Relaxed structures: BaLaTi2O5

In BaLaTi2O5, every Ti atom was replaced by V, Zr or Hf. Each began in the structure of BaLaTi2O5, and the atoms and the lattice relaxed within its symmetry.

BaLaTi2O5 (P4/mmm), relaxed in PBEsol+U (VASP):
{"group": "P4/mmm", "cell": {"a": 3.986, "c": 7.568}, "sites": [["Ba", "1a", 0, 0, 0], ["La", "1b", 0, 0, 0.5], ["O", "1c", 0.5, 0.5, 0], ["O", "4i", 0, 0.5, 0.2798], ["Ti", "2h", 0.5, 0.5, 0.2667]]}

BaLaTi2O5 (P4/mmm), relaxed in r2SCAN+D3(BJ)-ATM (our DFT code):
{"group": "P4/mmm", "cell": {"a": 3.974, "c": 7.638}, "sites": [["Ba", "1a", 0, 0, 0], ["La", "1b", 0, 0, 0.5], ["O", "1c", 0.5, 0.5, 0], ["O", "4i", 0, 0.5, 0.278], ["Ti", "2h", 0.5, 0.5, 0.2631]]}

BaLaV2O5 (P4/mmm), spin-polarized, relaxed in PBEsol (our DFT code) (doubtful):
{"group": "P4/mmm", "cell": {"a": 3.888, "c": 7.472}, "sites": [["Ba", "1a", 0, 0, 0], ["La", "1b", 0, 0, 0.5], ["O", "1c", 0.5, 0.5, 0], ["O", "4i", 0, 0.5, 0.2786], ["V", "2h", 0.5, 0.5, 0.262]]}

BaLaV2O5 (P4/mmm), spin-polarized, relaxed in PBEsol+U (VASP):
{"group": "P4/mmm", "cell": {"a": 3.981, "c": 7.725}, "sites": [["Ba", "1a", 0, 0, 0], ["La", "1b", 0, 0, 0.5], ["O", "1c", 0.5, 0.5, 0], ["O", "4i", 0, 0.5, 0.295], ["V", "2h", 0.5, 0.5, 0.2639]]}

BaLaV2O5 (P4/mmm), spin-polarized, relaxed in r2SCAN+D3(BJ)-ATM (our DFT code):
{"group": "P4/mmm", "cell": {"a": 3.954, "c": 7.623}, "sites": [["Ba", "1a", 0, 0, 0], ["La", "1b", 0, 0, 0.5], ["O", "1c", 0.5, 0.5, 0], ["O", "4i", 0, 0.5, 0.2871], ["V", "2h", 0.5, 0.5, 0.2602]]}

BaLaZr2O5 (P4/mmm), relaxed in PBEsol (our DFT code):
{"group": "P4/mmm", "cell": {"a": 4.179, "c": 7.747}, "sites": [["Ba", "1a", 0, 0, 0], ["La", "1b", 0, 0, 0.5], ["O", "1c", 0.5, 0.5, 0], ["O", "4i", 0, 0.5, 0.2771], ["Zr", "2h", 0.5, 0.5, 0.2744]]}

BaLaZr2O5 (P4/mmm), relaxed in PBEsol+U (VASP):
{"group": "P4/mmm", "cell": {"a": 4.18, "c": 7.742}, "sites": [["Ba", "1a", 0, 0, 0], ["La", "1b", 0, 0, 0.5], ["O", "1c", 0.5, 0.5, 0], ["O", "4i", 0, 0.5, 0.2773], ["Zr", "2h", 0.5, 0.5, 0.2748]]}

BaLaZr2O5 (P4/mmm), relaxed in r2SCAN+D3(BJ)-ATM (our DFT code):
{"group": "P4/mmm", "cell": {"a": 4.191, "c": 7.842}, "sites": [["Ba", "1a", 0, 0, 0], ["La", "1b", 0, 0, 0.5], ["O", "1c", 0.5, 0.5, 0], ["O", "4i", 0, 0.5, 0.2742], ["Zr", "2h", 0.5, 0.5, 0.2737]]}

BaLaHf2O5 (P4/mmm), relaxed in PBEsol (our DFT code):
{"group": "P4/mmm", "cell": {"a": 4.152, "c": 7.703}, "sites": [["Ba", "1a", 0, 0, 0], ["Hf", "2h", 0.5, 0.5, 0.2755], ["La", "1b", 0, 0, 0.5], ["O", "1c", 0.5, 0.5, 0], ["O", "4i", 0, 0.5, 0.2733]]}

BaLaHf2O5 (P4/mmm), relaxed in PBEsol+U (VASP):
{"group": "P4/mmm", "cell": {"a": 4.141, "c": 7.694}, "sites": [["Ba", "1a", 0, 0, 0], ["Hf", "2h", 0.5, 0.5, 0.275], ["La", "1b", 0, 0, 0.5], ["O", "1c", 0.5, 0.5, 0], ["O", "4i", 0, 0.5, 0.273]]}

BaLaHf2O5 (P4/mmm), relaxed in r2SCAN+D3(BJ)-ATM (our DFT code):
{"group": "P4/mmm", "cell": {"a": 4.162, "c": 7.777}, "sites": [["Ba", "1a", 0, 0, 0], ["Hf", "2h", 0.5, 0.5, 0.2745], ["La", "1b", 0, 0, 0.5], ["O", "1c", 0.5, 0.5, 0], ["O", "4i", 0, 0.5, 0.2714]]}

BaLaZr2O5 (P4/mmm), held on the lattice of BaLaTi2O5, relaxed in r2SCAN (our DFT code):
{"group": "P4/mmm", "cell": {"a": 3.981, "c": 7.669}, "sites": [["Ba", "1a", 0, 0, 0], ["La", "1b", 0, 0, 0.5], ["O", "1c", 0.5, 0.5, 0], ["O", "4i", 0, 0.5, 0.2733], ["Zr", "2h", 0.5, 0.5, 0.2772]]}

BaLaZr2O5 (P4/mmm), held on the lattice of BaLaTi2O5, relaxed in PBEsol (our DFT code):
{"group": "P4/mmm", "cell": {"a": 3.961, "c": 7.553}, "sites": [["Ba", "1a", 0, 0, 0], ["La", "1b", 0, 0, 0.5], ["O", "1c", 0.5, 0.5, 0], ["O", "4i", 0, 0.5, 0.2757], ["Zr", "2h", 0.5, 0.5, 0.278]]}

BaLaZr2O5 (P4/mmm), held on the lattice of BaLaTi2O5, relaxed in PBEsol+U (VASP):
{"group": "P4/mmm", "cell": {"a": 3.986, "c": 7.568}, "sites": [["Ba", "1a", 0, 0, 0], ["La", "1b", 0, 0, 0.5], ["O", "1c", 0.5, 0.5, 0], ["O", "4i", 0, 0.5, 0.2762], ["Zr", "2h", 0.5, 0.5, 0.278]]}

BaLaZr2O5 (P4/mmm), held on the lattice of BaLaTi2O5, relaxed in r2SCAN+D3(BJ)-ATM (our DFT code):
{"group": "P4/mmm", "cell": {"a": 3.974, "c": 7.638}, "sites": [["Ba", "1a", 0, 0, 0], ["La", "1b", 0, 0, 0.5], ["O", "1c", 0.5, 0.5, 0], ["O", "4i", 0, 0.5, 0.2732], ["Zr", "2h", 0.5, 0.5, 0.2776]]}
